Relaxed structures: P-3m1 BaMg2As2(0001) on Fm-3m CaF2(110)

5 cells of BaMg2As2(0001) on 4 of CaF2(110), with [1-100] along [1-10]; the film is strained by −0.8% and −2.8% in the plane and +1.2% along its normal. The learned potential PET-MAD placed the film on the substrate, for up to three pairs of terminations. DFT then relaxed up to 6 Å on each side of the interface, with the rest of the substrate held and the rest of the film rigid, and the same atoms of each slab alone.

The interface (30 As, 15 Ba, 40 Ca, 80 F and 30 Mg atoms), relaxed in r2SCAN+rVV10:
195
Lattice="-7.6747 0 0 -3.8374 -10.8537 0 0 0 56" pbc="T T F"
F -7.672 -9.428 7.586
F -3.835 -9.428 7.586
F -7.671 -6.854 7.595
F -3.834 -6.854 7.595
F -7.672 -4.001 7.586
F -3.835 -4.001 7.586
F -7.671 -1.427 7.595
F -3.834 -1.427 7.595
Ca -9.591 -8.141 7.774
Ca -5.753 -8.141 7.774
Ca -5.753 -2.714 7.774
Ca -1.916 -2.714 7.774
Ca -7.673 -5.427 9.445
Ca -3.836 -5.427 9.445
Ca -7.673 0 9.445
Ca -3.836 0 9.445
F -9.591 -9.505 9.549
F -5.754 -9.505 9.549
F -5.754 -4.078 9.549
F -1.917 -4.078 9.549
F -9.591 -6.776 9.55
F -5.754 -6.776 9.55
F -5.754 -1.349 9.55
F -1.916 -1.349 9.55
F -7.673 -9.499 11.432
F -3.836 -9.499 11.432
F -7.674 -6.783 11.433
F -3.836 -6.783 11.433
F -7.673 -4.072 11.432
F -3.836 -4.072 11.432
F -7.674 -1.356 11.433
F -3.836 -1.356 11.433
Ca -9.593 -8.14 11.468
Ca -5.755 -8.14 11.468
Ca -5.755 -2.713 11.468
Ca -1.918 -2.713 11.468
F -9.593 -9.497 13.362
F -5.756 -9.497 13.362
F -9.593 -6.784 13.362
F -5.756 -6.784 13.362
Ca -7.675 -5.427 13.362
Ca -3.837 -5.427 13.362
F -5.756 -4.07 13.362
F -1.919 -4.07 13.362
F -5.756 -1.357 13.362
F -1.919 -1.357 13.362
Ca -3.837 0 13.362
Ca 0 0 13.362
F -7.675 -9.497 15.281
F -3.837 -9.497 15.281
Ca -9.593 -8.14 15.281
Ca -5.756 -8.14 15.281
F -7.675 -6.784 15.281
F -3.837 -6.784 15.281
F -7.675 -4.07 15.281
F -3.837 -4.07 15.281
Ca -5.756 -2.713 15.281
Ca -1.919 -2.713 15.281
F -7.675 -1.357 15.281
F -3.837 -1.357 15.281
F -9.593 -9.497 17.2
F -5.756 -9.497 17.2
F -9.593 -6.784 17.2
F -5.756 -6.784 17.2
Ca -7.675 -5.427 17.2
Ca -3.837 -5.427 17.2
F -5.756 -4.07 17.2
F -1.919 -4.07 17.2
F -5.756 -1.357 17.2
F -1.919 -1.357 17.2
Ca -3.837 0 17.2
Ca 0 0 17.2
F -7.675 -9.497 19.118
F -3.837 -9.497 19.118
Ca -9.593 -8.14 19.118
Ca -5.756 -8.14 19.118
F -7.675 -6.784 19.118
F -3.837 -6.784 19.118
F -7.675 -4.07 19.118
F -3.837 -4.07 19.118
Ca -5.756 -2.713 19.118
Ca -1.919 -2.713 19.118
F -7.675 -1.357 19.118
F -3.837 -1.357 19.118
F -9.603 -9.509 20.975
F -5.746 -9.515 21.032
F -9.584 -6.763 21.031
F -5.765 -6.77 20.975
Ca -7.673 -5.417 21.028
Ca -3.837 -5.412 21.022
Ca -7.673 -0.008 21.029
Ca -3.837 -0.013 21.022
F -5.758 -4.06 21.06
F -1.917 -4.052 21.067
F -5.758 -1.365 21.06
F -1.916 -1.373 21.067
F -7.766 -9.499 22.865
F -3.738 -9.479 22.916
Ca -5.747 -8.17 22.918
Ca -9.584 -8.106 22.918
F -7.576 -6.797 22.916
F -3.929 -6.778 22.866
F -7.704 -4.085 22.986
F -3.81 -4.038 22.983
Ca -5.785 -2.712 22.984
F -3.809 -1.385 22.984
F -7.704 -1.338 22.987
Ca -1.889 -2.711 23.091
F -5.8 -9.619 24.576
F -9.638 -6.655 24.575
Ca -7.673 -10.848 24.768
Ca -3.809 -10.728 24.821
Ca -7.646 -5.547 24.82
Ca -3.836 -5.427 24.769
F -5.803 -4.015 24.904
F -5.802 -1.406 24.904
F -9.51 -9.456 24.97
F -5.673 -6.818 24.971
F -1.867 -4.174 25.11
F -1.867 -1.246 25.111
Mg -5.631 -2.709 26.636
Mg -9.4 -9.057 26.95
Mg -5.564 -7.212 26.951
Mg -1.795 -4.609 27.136
Mg -1.796 -0.805 27.136
As -4.253 -9.36 27.62
As -8.091 -6.908 27.62
As -4.29 -4.908 27.695
As -4.29 -0.507 27.695
As -7.975 -2.707 27.892
Ba -6.796 -9.209 29.868
Ba -2.959 -7.058 29.868
Ba -6.763 -4.884 29.896
Ba -3 -2.707 29.944
Ba -6.763 -0.53 29.896
As -9.336 -9.219 32.034
As -5.498 -7.048 32.034
As -9.336 -4.878 32.034
As -5.498 -2.707 32.034
As -1.661 -0.536 32.034
Mg -4.208 -9.219 32.84
Mg -8.046 -7.048 32.84
Mg -4.208 -4.878 32.84
Mg -8.046 -2.707 32.84
Mg -4.208 -0.536 32.84
Mg -9.346 -9.221 34.745
Mg -5.509 -7.05 34.745
Mg -9.346 -4.88 34.745
Mg -5.509 -2.709 34.745
Mg -1.671 -0.538 34.745
As -4.217 -9.22 35.552
As -8.055 -7.05 35.552
As -4.217 -4.879 35.552
As -8.055 -2.708 35.552
As -4.217 -0.537 35.552
Ba -6.776 -9.22 37.703
Ba -2.939 -7.049 37.703
Ba -6.776 -4.878 37.703
Ba -2.939 -2.708 37.703
Ba -6.776 -0.537 37.703
As -9.336 -9.219 39.854
As -5.498 -7.048 39.854
As -9.336 -4.878 39.854
As -5.498 -2.707 39.854
As -1.661 -0.536 39.854
Mg -4.208 -9.219 40.659
Mg -8.046 -7.048 40.659
Mg -4.208 -4.878 40.659
Mg -8.046 -2.707 40.659
Mg -4.208 -0.536 40.659
Mg -9.346 -9.221 42.565
Mg -5.509 -7.05 42.565
Mg -9.346 -4.88 42.565
Mg -5.509 -2.709 42.565
Mg -1.671 -0.538 42.565
As -4.217 -9.22 43.372
As -8.055 -7.05 43.372
As -4.217 -4.879 43.372
As -8.055 -2.708 43.372
As -4.217 -0.537 43.372
Ba -6.765 -9.218 45.509
Ba -2.927 -7.048 45.509
Ba -6.765 -4.877 45.509
Ba -2.927 -2.706 45.509
Ba -6.765 -0.535 45.509
As -9.326 -9.225 47.728
As -5.488 -7.054 47.728
As -9.326 -4.883 47.728
As -5.488 -2.713 47.728
As -1.651 -0.542 47.728
Mg -4.197 -9.223 48.342
Mg -8.034 -7.052 48.342
Mg -4.197 -4.881 48.342
Mg -8.034 -2.71 48.342
Mg -4.197 -0.54 48.342

The strained slab of P-3m1 BaMg2As2(0001) alone (30 As, 15 Ba and 30 Mg atoms), relaxed in r2SCAN+rVV10:
75
Lattice="-7.6747 0 0 -3.8374 -10.8537 0 0 0 34.56" pbc="T T F"
Mg -9.355 -9.209 6.64
Mg -5.519 -7.037 6.64
Mg -9.354 -4.866 6.64
Mg -5.52 -2.697 6.639
Mg -1.68 -0.527 6.64
As -4.225 -9.209 7.261
As -8.062 -7.037 7.259
As -4.225 -4.866 7.262
As -8.062 -2.696 7.262
As -4.225 -0.526 7.261
Ba -6.78 -9.206 9.479
Ba -2.943 -7.036 9.476
Ba -6.78 -4.866 9.476
Ba -2.942 -2.695 9.476
Ba -6.779 -0.524 9.477
As -9.324 -9.207 11.613
As -5.487 -7.037 11.613
As -9.324 -4.866 11.613
As -5.487 -2.695 11.613
As -1.65 -0.524 11.613
Mg -4.197 -9.208 12.418
Mg -8.034 -7.037 12.418
Mg -4.197 -4.866 12.418
Mg -8.034 -2.695 12.418
Mg -4.197 -0.525 12.418
Mg -9.334 -9.209 14.324
Mg -5.497 -7.039 14.324
Mg -9.334 -4.868 14.324
Mg -5.497 -2.697 14.324
Mg -1.66 -0.526 14.324
As -4.206 -9.209 15.131
As -8.043 -7.038 15.131
As -4.206 -4.867 15.131
As -8.043 -2.696 15.131
As -4.206 -0.526 15.131
Ba -6.765 -9.208 17.282
Ba -2.928 -7.037 17.282
Ba -6.765 -4.867 17.282
Ba -2.928 -2.696 17.282
Ba -6.765 -0.525 17.282
As -9.324 -9.207 19.432
As -5.487 -7.037 19.432
As -9.324 -4.866 19.432
As -5.487 -2.695 19.432
As -1.65 -0.524 19.432
Mg -4.197 -9.208 20.238
Mg -8.034 -7.037 20.238
Mg -4.197 -4.866 20.238
Mg -8.034 -2.695 20.238
Mg -4.197 -0.525 20.238
Mg -9.334 -9.209 22.143
Mg -5.497 -7.039 22.143
Mg -9.334 -4.868 22.143
Mg -5.497 -2.697 22.143
Mg -1.66 -0.526 22.143
As -4.206 -9.209 22.95
As -8.043 -7.038 22.95
As -4.206 -4.867 22.95
As -8.043 -2.696 22.95
As -4.206 -0.526 22.95
Ba -6.753 -9.207 25.087
Ba -2.916 -7.036 25.087
Ba -6.753 -4.865 25.087
Ba -2.916 -2.694 25.087
Ba -6.753 -0.524 25.087
As -9.314 -9.213 27.307
As -5.477 -7.043 27.307
As -9.314 -4.872 27.307
As -5.477 -2.701 27.307
As -1.639 -0.53 27.307
Mg -4.186 -9.211 27.921
Mg -8.023 -7.04 27.921
Mg -4.185 -4.87 27.921
Mg -8.023 -2.699 27.921
Mg -4.186 -0.528 27.921
